Relaxed structures from a DFT study of SiF2 adsorbed on Si(111), with one H on each top Si atom

They can include metastable forms and reference structures, such as a clean host or a free molecule. Learned potentials proposed many of the starting structures, and made any amorphous part.

A slab (F2H18Si55), relaxed in r2SCAN+rVV10 with the first 27 atoms held:
75
Lattice="11.531 0 0 -5.7655 9.9862 0 0 0 27" pbc="T T F"
H 1.922 1.11 5
H 5.766 1.11 5
H 9.609 1.11 5
H 0 4.438 5
H 3.844 4.438 5
H 7.687 4.438 5
H -1.922 7.767 5
H 1.922 7.767 5
H 5.766 7.767 5
Si 1.922 1.11 6.496
Si 5.766 1.11 6.496
Si 9.609 1.11 6.496
Si 0 4.438 6.496
Si 3.844 4.438 6.496
Si 7.687 4.438 6.496
Si -1.922 7.767 6.496
Si 1.922 7.767 6.496
Si 5.766 7.767 6.496
Si 0 0 7.28
Si 3.844 0 7.28
Si 7.687 0 7.28
Si -1.922 3.329 7.28
Si 1.922 3.329 7.28
Si 5.766 3.329 7.28
Si -3.844 6.657 7.28
Si 0 6.657 7.28
Si 3.844 6.657 7.28
Si 0 0 9.629
Si 7.687 0.002 9.63
Si 1.921 3.326 9.629
Si 5.767 3.329 9.633
Si 9.607 3.328 9.63
Si -0.005 6.659 9.624
Si 3.846 6.658 9.631
Si 7.684 6.656 9.63
Si -1.922 9.982 9.627
Si -0.001 2.218 10.416
Si 3.845 2.215 10.411
Si 7.687 2.219 10.424
Si -1.923 5.547 10.412
Si 1.918 5.549 10.401
Si 5.765 5.547 10.432
Si -3.844 8.876 10.415
Si 0.001 8.875 10.413
Si 3.843 8.877 10.416
Si 1.902 5.558 12.749
Si -0.002 2.218 12.767
Si 3.847 2.199 12.763
Si 7.688 2.221 12.778
Si -1.924 5.55 12.761
Si 5.78 5.557 12.795
Si -3.842 8.876 12.764
Si 0 8.875 12.761
Si 3.846 8.878 12.767
Si 1.919 1.108 13.531
Si 5.772 1.101 13.539
Si 9.61 1.108 13.535
Si -0.004 4.437 13.527
Si 3.829 4.436 13.457
Si 7.7 4.436 13.549
Si -1.92 7.766 13.528
Si 1.923 7.77 13.527
Si 5.767 7.781 13.543
H 1.924 1.109 15.026
H 5.762 1.071 15.03
H 9.616 1.104 15.029
H 0.006 4.445 15.021
H 3.73 4.405 14.993
H 7.738 4.45 15.039
H -1.919 7.764 15.023
H 1.921 7.756 15.022
H 5.774 7.807 15.034
F 5.633 3.419 16.459
F 5.07 5.807 16.71
Si 4.391 4.356 16.889

A slab (F2H18Si55), relaxed in r2SCAN+rVV10 with the first 27 atoms held:
75
Lattice="11.531 0 0 -5.7655 9.9862 0 0 0 27" pbc="T T F"
H 1.922 1.11 5
H 5.766 1.11 5
H 9.609 1.11 5
H 0 4.438 5
H 3.844 4.438 5
H 7.687 4.438 5
H -1.922 7.767 5
H 1.922 7.767 5
H 5.766 7.767 5
Si 1.922 1.11 6.496
Si 5.766 1.11 6.496
Si 9.609 1.11 6.496
Si 0 4.438 6.496
Si 3.844 4.438 6.496
Si 7.687 4.438 6.496
Si -1.922 7.767 6.496
Si 1.922 7.767 6.496
Si 5.766 7.767 6.496
Si 0 0 7.28
Si 3.844 0 7.28
Si 7.687 0 7.28
Si -1.922 3.329 7.28
Si 1.922 3.329 7.28
Si 5.766 3.329 7.28
Si -3.844 6.657 7.28
Si 0 6.657 7.28
Si 3.844 6.657 7.28
Si 3.842 0.002 9.633
Si -1.917 3.328 9.624
Si 1.923 3.329 9.631
Si 5.763 3.329 9.631
Si -3.843 6.659 9.628
Si -0.001 6.656 9.627
Si 3.844 6.657 9.628
Si -5.764 9.985 9.63
Si 1.922 9.983 9.629
Si 0.002 2.218 10.415
Si 3.844 2.219 10.432
Si 7.691 2.22 10.402
Si -1.922 5.545 10.409
Si 1.922 5.549 10.414
Si 5.767 5.549 10.414
Si -3.842 8.876 10.422
Si -0.002 8.875 10.417
Si 3.845 8.876 10.416
Si 7.706 2.228 12.75
Si 0.004 2.219 12.764
Si 3.828 2.231 12.795
Si -1.92 5.543 12.756
Si 1.92 5.548 12.764
Si 5.765 5.551 12.763
Si -3.841 8.876 12.776
Si -0.005 8.857 12.772
Si 3.846 8.875 12.767
Si 5.777 1.11 13.462
Si 9.615 1.108 13.527
Si 0 4.437 13.528
Si 7.687 4.441 13.524
Si 3.844 4.457 13.542
Si -1.929 7.751 13.539
Si 1.927 7.765 13.533
Si 5.768 7.766 13.533
Si 1.913 1.104 13.551
H 1.881 1.109 15.042
H 5.864 1.114 15.002
H 9.603 1.115 15.022
H -0.003 4.439 15.023
H 7.69 4.43 15.02
H 3.841 4.496 15.032
H -1.925 7.708 15.028
H 1.924 7.765 15.028
H 5.763 7.761 15.028
F -1.696 9.88 16.437
F 4.14 2.352 16.532
Si 5.079 1.081 16.856

A slab (F2H18Si55), relaxed in r2SCAN+rVV10 with the first 27 atoms held:
75
Lattice="11.531 0 0 -5.7655 9.9862 0 0 0 27" pbc="T T F"
H 1.922 1.11 5
H 5.766 1.11 5
H 9.609 1.11 5
H 0 4.438 5
H 3.844 4.438 5
H 7.687 4.438 5
H -1.922 7.767 5
H 1.922 7.767 5
H 5.766 7.767 5
Si 1.922 1.11 6.496
Si 5.766 1.11 6.496
Si 9.609 1.11 6.496
Si 0 4.438 6.496
Si 3.844 4.438 6.496
Si 7.687 4.438 6.496
Si -1.922 7.767 6.496
Si 1.922 7.767 6.496
Si 5.766 7.767 6.496
Si 0 0 7.28
Si 3.844 0 7.28
Si 7.687 0 7.28
Si -1.922 3.329 7.28
Si 1.922 3.329 7.28
Si 5.766 3.329 7.28
Si -3.844 6.657 7.28
Si 0 6.657 7.28
Si 3.844 6.657 7.28
Si 0 0.001 9.629
Si 3.845 0.001 9.631
Si 7.687 0 9.629
Si -1.922 3.329 9.628
Si 1.923 3.328 9.632
Si 5.765 3.326 9.63
Si -3.838 6.662 9.624
Si 0 6.659 9.629
Si 3.842 6.659 9.629
Si 0 2.219 10.415
Si 3.843 2.218 10.428
Si 7.689 2.219 10.416
Si -1.921 5.548 10.415
Si 1.921 5.548 10.42
Si 5.772 5.551 10.397
Si -3.843 8.878 10.415
Si 0.001 8.877 10.419
Si 3.844 8.877 10.416
Si 5.786 5.56 12.742
Si -0.002 2.219 12.765
Si 3.842 2.203 12.789
Si 7.688 2.217 12.767
Si -1.921 5.55 12.765
Si 1.905 5.555 12.776
Si -3.842 8.879 12.766
Si -0.001 8.877 12.772
Si 3.843 8.877 12.767
Si 1.909 1.105 13.545
Si 5.774 1.107 13.545
Si 9.61 1.11 13.531
Si -0.01 4.432 13.541
Si 3.856 4.449 13.455
Si 7.69 4.436 13.526
Si -1.923 7.767 13.533
Si 1.923 7.772 13.538
Si 5.767 7.769 13.526
H 1.886 1.087 15.036
H 5.786 1.102 15.038
H 9.611 1.11 15.025
H -0.028 4.433 15.032
H 7.675 4.445 15.021
H 3.946 4.517 14.99
H -1.925 7.765 15.027
H 1.927 7.77 15.033
H 5.766 7.752 15.021
F 3.628 2.493 16.582
F 2.063 4.397 16.754
Si 3.633 4.071 16.92
